Relaxed structures: Pnma CaZrO3(010) on Pm-3m BaSnO3(100)

1 cell of CaZrO3(010) on 2 of BaSnO3(100), with [100] along [011]; the film is strained by +4.7% and +1.1% in the plane and −1.4% along its normal. The learned potential PET-MAD placed the film on the substrate, for up to three pairs of terminations. DFT then relaxed up to 6 Å on each side of the interface, with the rest of the substrate held and the rest of the film rigid, and the same atoms of each slab alone.

The interface (10 Ba, 10 Ca, 60 O, 10 Sn and 10 Zr atoms), relaxed in r2SCAN+rVV10:
100
Lattice="4.1233 4.1233 0 -4.1233 4.1233 0 0 0 51.84" pbc="T T F"
O 2.059 2.06 6.652
O 2.059 6.183 6.652
Ba -4.122 4.122 6.776
Ba 0.001 4.122 6.776
O 0 2.06 8.712
O -2.061 4.122 8.713
O 2.062 4.122 8.713
Sn -2.063 6.183 8.691
O 0 6.183 8.712
Sn 2.061 6.183 8.691
O -2.063 2.062 10.762
O 2.061 2.062 10.762
Ba -0.003 4.12 10.791
Ba 4.121 4.12 10.791
Sn -2.062 2.062 12.825
O 0 2.062 12.825
Sn 2.062 2.062 12.825
O -2.062 4.123 12.825
O 2.062 4.123 12.825
O 0 6.185 12.825
Ba 0 0 14.887
O -2.062 2.062 14.887
O 2.062 2.062 14.887
Ba 0 4.123 14.887
Sn -2.062 2.062 16.948
O 0 2.062 16.948
Sn 2.062 2.062 16.948
O -2.062 4.123 16.948
O 2.062 4.123 16.948
O 0 6.185 16.948
Ba 0 0 19.01
O -2.062 2.062 19.01
O 2.062 2.062 19.01
Ba 0 4.123 19.01
O 0.001 2.1 21.011
O 2.101 4.124 21.007
Sn -2.05 2.054 21.072
Sn 2.055 2.074 21.072
O -2.084 4.125 21.117
O 0.002 6.162 21.115
O 1.933 2.166 23.137
Ba -4.101 4.136 23.101
Ba 0.013 4.144 23.1
O 2.16 6.049 23.138
O -1.802 4.103 24.996
O -0.02 6.452 25.01
Sn -2.076 6.146 25.2
Sn 2.021 6.168 25.2
O -0.022 1.769 25.461
O 1.765 4.101 25.465
Ca -0.218 4.01 27.026
Ca -0.091 8.043 27.028
O -2.323 2.485 27.15
O -1.654 5.901 27.15
O 0.045 2.582 28.79
O 2.592 4.162 28.784
Zr 2.002 2.073 29.16
Zr 2.08 6.117 29.16
O -2.359 4.173 29.541
O 0.056 5.88 29.539
O -1.399 1.813 31.101
O 1.823 2.72 31.102
Ca -0.222 3.999 31.061
Ca -0.115 8.019 31.059
O -2.421 4.143 32.632
O 0.026 5.816 32.637
Zr -2.034 2.083 33.064
Zr -2.035 6.206 33.064
O 0.028 2.472 33.49
O 2.472 4.147 33.496
Ca 0.167 0.251 35.035
Ca 0.253 4.298 35.034
O -1.773 5.59 35.035
O 1.479 6.486 35.035
O 0.029 2.471 36.579
O 2.474 4.146 36.574
Zr -2.034 2.083 37.007
Zr -2.034 6.206 37.006
O -2.419 4.143 37.44
O 0.028 5.818 37.434
O -1.422 1.804 38.978
O 1.828 2.699 38.978
Ca -0.197 3.991 38.978
Ca -0.114 8.037 38.978
O -2.421 4.143 40.517
O 0.026 5.816 40.523
Zr 2.059 2.059 40.933
Zr 2.07 6.17 40.932
O 0.021 2.453 41.387
O 2.457 4.136 41.398
O -1.748 5.593 42.916
O 1.481 6.494 42.916
Ca 0.055 0.229 43.074
Ca 0.238 4.172 43.07
O -0.047 2.226 44.48
O 2.236 4.066 44.484
Zr -2.131 2.162 44.802
Zr -1.953 6.106 44.802
O -2.424 4.106 45.177
O -0.008 5.812 45.169

The strained slab of Pnma CaZrO3(010) alone (10 Ca, 30 O and 10 Zr atoms), relaxed in r2SCAN+rVV10:
50
Lattice="4.1233 4.1233 0 -4.1233 4.1233 0 0 0 32" pbc="T T F"
O -1.829 5.558 7.019
O 1.452 6.4 7.019
Ca -3.691 4.246 7.245
Ca 0.14 4.538 7.246
O 0.036 2.547 8.497
O 2.564 4.143 8.496
Zr -1.971 2.098 8.897
Zr 2.115 2.135 8.897
O -2.505 4.123 9.325
O 0.016 5.725 9.326
O -1.4 1.815 10.914
O 1.833 2.709 10.914
Ca -0.166 3.997 10.947
Ca -0.109 8.064 10.944
O -2.4 4.155 12.442
O 0.048 5.829 12.447
Zr -2.012 2.096 12.874
Zr -2.013 6.218 12.874
O 0.05 2.484 13.301
O 2.494 4.159 13.307
Ca 0.189 0.263 14.845
Ca 0.274 4.31 14.845
O -1.751 5.603 14.845
O 1.5 6.499 14.845
O 0.051 2.484 16.389
O 2.496 4.158 16.385
Zr -2.013 2.096 16.817
Zr -2.013 6.219 16.817
O -2.398 4.155 17.25
O 0.049 5.831 17.245
O -1.401 1.816 18.788
O 1.85 2.711 18.788
Ca -0.175 4.003 18.789
Ca -0.093 8.049 18.788
O -2.4 4.155 20.328
O 0.048 5.829 20.333
Zr -2.032 2.059 20.743
Zr -2.043 6.195 20.743
O 0.043 2.466 21.197
O 2.478 4.149 21.209
O -1.726 5.605 22.727
O 1.502 6.506 22.727
Ca 0.077 0.241 22.884
Ca 0.259 4.184 22.88
O -0.025 2.238 24.29
O 2.257 4.078 24.294
Zr -2.11 2.175 24.612
Zr -1.932 6.118 24.612
O -2.402 4.118 24.988
O 0.013 5.824 24.98

The interface (10 Ba, 10 Ca, 60 O, 10 Sn and 10 Zr atoms), relaxed in r2SCAN+rVV10:
100
Lattice="4.1233 4.1233 0 -4.1233 4.1233 0 0 0 51.84" pbc="T T F"
O -0.001 2.059 6.749
O -2.059 4.122 6.749
O 2.064 4.122 6.749
O -0.001 6.182 6.749
Sn 2.06 2.06 6.768
Sn 2.06 6.184 6.768
Ba -0.002 4.12 8.74
Ba -0.002 8.243 8.74
O -2.062 6.184 8.794
O 2.062 6.184 8.794
O 0.001 2.061 10.85
O 0.001 6.184 10.85
O -2.059 4.122 10.851
O 2.064 4.122 10.851
Sn -2.061 6.183 10.856
Sn 2.062 6.183 10.856
Ba 0 0 12.91
O -2.062 2.062 12.91
O 2.062 2.062 12.91
Ba 0 4.123 12.91
Sn -2.062 2.062 14.972
O 0 2.062 14.972
Sn 2.062 2.062 14.972
O -2.062 4.123 14.972
O 2.062 4.123 14.972
O 0 6.185 14.972
Ba 0 0 17.034
O -2.062 2.062 17.034
O 2.062 2.062 17.034
Ba 0 4.123 17.034
Sn -2.062 2.062 19.095
O 0 2.062 19.095
Sn 2.062 2.062 19.095
O -2.062 4.123 19.095
O 2.062 4.123 19.095
O 0 6.185 19.095
Ba 0.001 4.12 21.147
Ba 4.12 4.125 21.147
O -2.032 2.035 21.154
O 2.035 2.091 21.155
O -2.104 4.125 23.147
O 0.001 6.143 23.147
Sn -2.07 2.07 23.216
Sn -2.053 6.177 23.216
O 0.001 2.089 23.268
O 2.089 4.124 23.268
Ba -0.005 4.114 25.224
Ba 4.113 4.118 25.224
O -2.143 2.18 25.28
O -1.943 6.104 25.28
O 0.022 1.707 27.185
O 1.707 4.146 27.184
Zr -1.985 2.079 27.405
Zr 2.079 2.138 27.405
O -1.716 4.148 27.698
O 0.024 6.53 27.7
Ca -3.889 4.325 29.318
Ca 0.202 4.357 29.316
O 1.524 2.353 29.373
O 2.352 5.648 29.374
O -1.609 4.17 30.886
O 0.046 6.639 30.893
Zr -2.026 2.113 31.337
Zr -2.011 6.219 31.336
O 0.046 1.725 31.759
O 1.727 4.17 31.76
O -2.276 2.732 33.299
Ca -0.095 3.947 33.299
Ca 3.946 4.024 33.3
O -1.403 5.96 33.299
O 0.045 1.726 34.844
O 1.721 4.176 34.839
Zr -2.015 2.116 35.271
Zr 2.109 2.117 35.271
O -1.632 4.18 35.703
O 0.048 6.628 35.697
O 1.498 2.396 37.242
Ca -3.851 4.331 37.242
Ca 0.187 4.407 37.242
O 2.37 5.623 37.242
O -1.63 4.179 38.781
O 0.048 6.628 38.786
Zr -2.015 2.116 39.214
Zr 2.108 2.117 39.214
O 0.047 1.728 39.642
O 1.723 4.176 39.647
Ca -0.116 3.966 41.148
Ca 3.96 4.014 41.145
O -2.286 2.736 41.169
O -1.396 5.965 41.169
O 0.01 1.613 42.767
O 1.607 4.14 42.768
Zr -2.015 2.152 43.193
Zr -1.975 6.237 43.193
O -1.565 4.16 43.588
O 0.031 6.688 43.588
Ca 0.13 0.434 44.846
Ca 0.428 4.256 44.846
O 1.452 2.29 45.074
O 2.285 5.582 45.075

The strained slab of Pnma CaZrO3(010) alone (10 Ca, 30 O and 10 Zr atoms), relaxed in r2SCAN+rVV10:
50
Lattice="4.1233 4.1233 0 -4.1233 4.1233 0 0 0 32" pbc="T T F"
O 0.027 1.762 7.009
O 1.764 4.151 7.007
Zr -1.921 2.023 7.396
Zr 2.024 2.202 7.395
O -1.871 4.114 7.716
O -0.009 6.376 7.718
Ca -3.842 4.197 9.115
Ca 0.074 4.404 9.114
O 1.516 2.434 9.278
O 2.432 5.639 9.278
O -1.66 4.184 10.789
O 0.061 6.588 10.797
Zr -2.027 2.1 11.266
Zr -2.024 6.218 11.265
O 0.06 1.802 11.722
O 1.803 4.184 11.723
O -2.27 2.738 13.212
Ca -0.089 3.953 13.212
Ca 3.952 4.03 13.212
O -1.397 5.966 13.212
O 0.051 1.732 14.756
O 1.727 4.182 14.751
Zr -2.01 2.122 15.183
Zr 2.114 2.123 15.183
O -1.626 4.186 15.616
O 0.053 6.635 15.61
O 1.504 2.402 17.154
Ca -3.845 4.337 17.154
Ca 0.192 4.413 17.154
O 2.376 5.63 17.154
O -1.624 4.185 18.694
O 0.054 6.634 18.698
Zr -2.009 2.122 19.126
Zr 2.114 2.123 19.126
O 0.053 1.734 19.554
O 1.729 4.182 19.559
O -2.281 2.742 21.081
Ca -0.111 3.972 21.061
Ca 3.965 4.02 21.057
O -1.39 5.971 21.081
O 0.016 1.619 22.679
O 1.612 4.146 22.681
Zr -2.009 2.158 23.105
Zr -1.97 6.243 23.105
O -1.56 4.166 23.5
O 0.037 6.694 23.5
Ca 0.136 0.44 24.758
Ca 0.434 4.263 24.759
O 1.457 2.296 24.986
O 2.29 5.588 24.987

The interface (10 Ba, 10 Ca, 60 O, 10 Sn and 10 Zr atoms), relaxed in r2SCAN+rVV10:
100
Lattice="4.1233 4.1233 0 -4.1233 4.1233 0 0 0 51.84" pbc="T T F"
O 2.059 2.06 6.591
O 2.059 6.183 6.591
Ba -4.122 4.122 6.715
Ba 0.001 4.122 6.715
Sn -2.063 6.183 8.63
Sn 2.061 6.183 8.63
O 0 2.06 8.651
O -2.061 4.122 8.652
O 2.062 4.122 8.652
O 0 6.183 8.651
O -2.063 2.062 10.701
O 2.061 2.062 10.701
Ba -0.003 4.12 10.73
Ba 4.121 4.12 10.73
Sn -2.062 2.062 12.764
O 0 2.062 12.764
Sn 2.062 2.062 12.764
O -2.062 4.123 12.764
O 2.062 4.123 12.764
O 0 6.185 12.764
Ba 0 0 14.826
O -2.062 2.062 14.826
O 2.062 2.062 14.826
Ba 0 4.123 14.826
Sn -2.062 2.062 16.887
O 0 2.062 16.887
Sn 2.062 2.062 16.887
O -2.062 4.123 16.887
O 2.062 4.123 16.887
O 0 6.185 16.887
Ba 0 0 18.949
O -2.062 2.062 18.949
O 2.062 2.062 18.949
Ba 0 4.123 18.949
Sn -2.061 2.064 21.009
O 0.002 2.064 21.03
Sn 2.063 2.064 21.001
O -2.059 4.127 20.986
O 2.062 4.124 20.987
O 0 6.189 21.031
Ba 0.002 0.004 23.088
O -2.059 2.071 23.067
O 2.062 2.068 23.062
Ba 0.003 4.126 23.089
O -2.06 4.125 24.916
O 2.068 4.141 24.91
Sn -2.058 2.064 25.12
Sn 2.065 2.064 25.09
O -0.006 2.096 25.395
O 0.013 6.207 25.395
O 2.066 2.119 27.143
O -2.055 2.108 27.311
Zr 0.021 2.154 27.604
Zr -0.013 6.307 27.602
O 0.032 0.083 27.942
O 0.005 4.205 28.033
Ca -2.015 4.416 29.441
Ca 2.002 4.042 29.495
O 0.613 2.068 29.565
O -0.635 6.343 29.555
O -2.029 2.617 30.964
O 0.527 4.272 31.259
Zr -0.043 2.209 31.512
Zr -0.007 6.249 31.52
O 3.795 4.273 31.817
O -2.025 5.957 31.999
O -0.263 2.838 33.473
Ca -2.288 4.13 33.473
Ca 1.918 4.053 33.473
O 0.61 6.066 33.473
O 3.735 4.282 35.012
O -2.065 5.956 35.017
Zr -0.002 2.222 35.444
Zr -0.002 6.346 35.444
O -2.062 2.611 35.871
O 0.381 4.286 35.877
O 0.26 1.606 37.415
Ca -1.838 4.437 37.415
Ca 2.2 4.513 37.415
O -0.612 6.625 37.416
O -2.062 2.611 38.959
O 0.383 4.285 38.955
Zr -0.002 2.222 39.387
Zr -0.002 6.346 39.387
O 3.737 4.282 39.82
O -2.063 5.957 39.815
O -0.273 2.842 41.342
Ca -2.274 4.12 41.318
Ca 1.897 4.072 41.322
O 0.618 6.071 41.342
O 3.62 4.246 42.942
O -2.1 5.842 42.94
Zr -0.002 2.258 43.366
Zr 0.038 6.343 43.367
O -2.079 2.67 43.761
O 0.448 4.266 43.761
Ca 2.441 4.362 45.02
Ca -1.98 4.663 45.019
O 0.175 1.565 45.248
O -0.659 6.519 45.248
